Relaxed structures: Cmcm YGe(001) on P-3m1 Ge2As2Te5(0001)

4 cells of YGe(001) on 6 of Ge2As2Te5(0001), with [100] along [11-20]; the film is strained by +0.0% and −3.9% in the plane and +2.1% along its normal. The learned potential PET-MAD placed the film on the substrate, for up to three pairs of terminations. DFT then relaxed up to 6 Å on each side of the interface, with the rest of the substrate held and the rest of the film rigid, and the same atoms of each slab alone.

The interface (24 As, 48 Ge, 60 Te and 24 Y atoms), relaxed in r2SCAN+rVV10:
156
Lattice="4.111 0 0 0 21.3615 0 0 0 57.6" pbc="T T F"
Te 2.057 1.187 7.012
Te 0.001 4.747 7.012
Te 2.057 8.308 7.012
Te 0.001 11.868 7.012
Te 2.057 15.428 7.012
Te 0.001 18.988 7.012
As 0.001 0.002 8.577
As 2.056 3.562 8.577
As 0.001 7.122 8.577
As 2.056 10.682 8.577
As 0.001 14.242 8.577
As 2.056 17.803 8.577
Te 0.004 2.375 10.403
Te 2.06 5.935 10.403
Te 0.004 9.495 10.403
Te 2.06 13.055 10.403
Te 0.004 16.616 10.403
Te 2.06 20.176 10.403
Ge 2.056 1.187 12.101
Ge 0 4.747 12.101
Ge 2.056 8.307 12.101
Ge 0 11.867 12.101
Ge 2.056 15.428 12.101
Ge 0 18.988 12.101
Te 0 0 13.874
Te 2.056 3.56 13.874
Te 0 7.12 13.874
Te 2.056 10.681 13.874
Te 0 14.241 13.874
Te 2.056 17.801 13.874
Ge 0 2.373 15.648
Ge 2.056 5.934 15.648
Ge 0 9.494 15.648
Ge 2.056 13.054 15.648
Ge 0 16.614 15.648
Ge 2.056 20.175 15.648
Te 2.056 1.187 17.349
Te 0 4.747 17.349
Te 2.056 8.307 17.349
Te 0 11.867 17.349
Te 2.056 15.428 17.349
Te 0 18.988 17.349
As 0 0 19.215
As 2.056 3.56 19.215
As 0 7.12 19.215
As 2.056 10.681 19.215
As 0 14.241 19.215
As 2.056 17.801 19.215
Te 0 2.373 20.749
Te 2.056 5.934 20.749
Te 0 9.494 20.749
Te 2.056 13.054 20.749
Te 0 16.614 20.749
Te 2.056 20.175 20.749
Te 2.056 1.187 23.885
Te 0 4.747 23.885
Te 2.056 8.307 23.885
Te 0 11.867 23.885
Te 2.056 15.428 23.885
Te 0 18.988 23.885
As 0 0 25.419
As 2.056 3.56 25.419
As 0 7.12 25.419
As 2.056 10.681 25.419
As 0 14.241 25.419
As 2.056 17.801 25.419
Te 0 2.373 27.285
Te 2.056 5.934 27.285
Te 0 9.494 27.285
Te 2.056 13.054 27.285
Te 0 16.614 27.285
Te 2.056 20.175 27.285
Ge 2.056 1.187 28.986
Ge 0 4.747 28.986
Ge 2.056 8.307 28.986
Ge 0 11.867 28.986
Ge 2.056 15.428 28.986
Ge 0 18.988 28.986
Te 0 0 30.759
Te 2.056 3.56 30.759
Te 0 7.12 30.759
Te 2.056 10.681 30.759
Te 0 14.241 30.759
Te 2.056 17.801 30.759
Ge 0 2.373 32.533
Ge 2.056 5.934 32.533
Ge 0 9.494 32.533
Ge 2.056 13.054 32.533
Ge 0 16.614 32.533
Ge 2.056 20.175 32.533
Te 2.055 8.322 34.183
Te 4.11 11.819 34.198
Te 2.055 15.402 34.182
Te 2.053 1.106 34.312
Te 4.11 4.743 34.261
Te 0 18.919 34.367
As 4.106 7.052 35.79
As 2.055 10.747 35.962
As 4.11 14.339 36.005
As 0.017 0.374 36.074
As 2.049 18.076 36.093
As 2.052 3.736 37.002
Te 0 9.498 37.483
Te 2.056 13.144 37.505
Te 2.054 6.248 37.602
Te 2.045 20.305 37.703
Te 4.108 16.395 38.005
Te 4.1 2.762 38.795
Y 2.05 15.357 40.114
Y 4.104 20.781 40.169
Y 2.047 4.802 40.304
Ge 4.105 6.967 40.544
Y 4.105 10.084 40.459
Ge 2.049 12.176 40.469
Ge 4.106 17.774 40.535
Ge 2.045 1.535 40.56
Ge 4.105 15.949 42.274
Y 4.103 2.347 42.502
Ge 4.103 5.348 42.508
Y 2.049 7.686 42.539
Y 4.105 13.033 42.454
Y 2.049 18.318 42.506
Ge 2.049 21.254 42.459
Ge 2.049 10.677 42.564
Y 2.048 4.665 44.537
Ge 2.049 12.457 44.519
Y 2.049 15.379 44.493
Y 4.105 20.715 44.525
Ge 2.049 1.748 44.554
Ge 4.105 7.08 44.555
Y 4.104 10.031 44.567
Ge 4.105 17.794 44.569
Ge 4.103 5.245 46.538
Ge 2.048 10.585 46.538
Ge 4.103 15.925 46.538
Ge 2.048 21.266 46.538
Y 4.105 2.29 46.564
Y 2.05 7.631 46.564
Y 4.105 12.971 46.564
Y 2.05 18.311 46.564
Ge 2.049 1.745 48.619
Y 2.049 4.7 48.61
Ge 4.105 7.085 48.619
Y 4.105 10.04 48.61
Ge 2.049 12.426 48.619
Y 2.049 15.38 48.61
Ge 4.105 17.766 48.619
Y 4.105 20.721 48.61
Ge 2.046 0.153 50.64
Y 4.105 2.283 50.622
Ge 4.101 5.494 50.64
Y 2.05 7.623 50.622
Ge 2.046 10.834 50.64
Y 4.105 12.963 50.622
Ge 4.101 16.174 50.64
Y 2.05 18.304 50.622

The strained slab of Cmcm YGe(001) alone (24 Ge and 24 Y atoms), relaxed in r2SCAN+rVV10:
48
Lattice="4.111 0 0 0 21.3615 0 0 0 24" pbc="T T F"
Ge 2.062 1.185 6.898
Y 2.063 4.397 6.944
Ge 0.007 6.526 6.898
Y 0.008 9.737 6.944
Ge 2.062 11.866 6.898
Y 2.063 15.078 6.944
Ge 0.007 17.206 6.897
Y 0.008 20.418 6.944
Y 0.007 2.012 8.935
Ge 0.008 4.989 8.933
Y 2.063 7.352 8.935
Ge 2.063 10.329 8.933
Y 0.007 12.692 8.935
Ge 0.008 15.67 8.933
Y 2.063 18.033 8.935
Ge 2.063 21.01 8.933
Ge 2.063 1.492 11.004
Y 2.063 4.411 10.985
Ge 0.008 6.832 11.004
Y 0.007 9.752 10.985
Ge 2.063 12.173 11.004
Y 2.063 15.092 10.985
Ge 0.008 17.513 11.004
Y 0.007 20.433 10.985
Y 0.008 2.062 13.012
Ge 0.006 5.016 12.987
Y 2.064 7.402 13.012
Ge 2.062 10.356 12.987
Y 0.008 12.742 13.012
Ge 0.006 15.697 12.987
Y 2.064 18.083 13.012
Ge 2.062 21.037 12.987
Ge 2.063 1.516 15.067
Y 2.063 4.471 15.058
Ge 0.008 6.857 15.067
Y 0.008 9.811 15.058
Ge 2.063 12.197 15.067
Y 2.063 15.152 15.058
Ge 0.008 17.538 15.067
Y 0.008 20.492 15.058
Y 0.008 2.054 17.07
Ge 0.004 5.265 17.089
Y 2.064 7.394 17.07
Ge 2.06 10.605 17.089
Y 0.008 12.735 17.07
Ge 0.004 15.946 17.089
Y 2.064 18.075 17.07
Ge 2.06 21.286 17.089
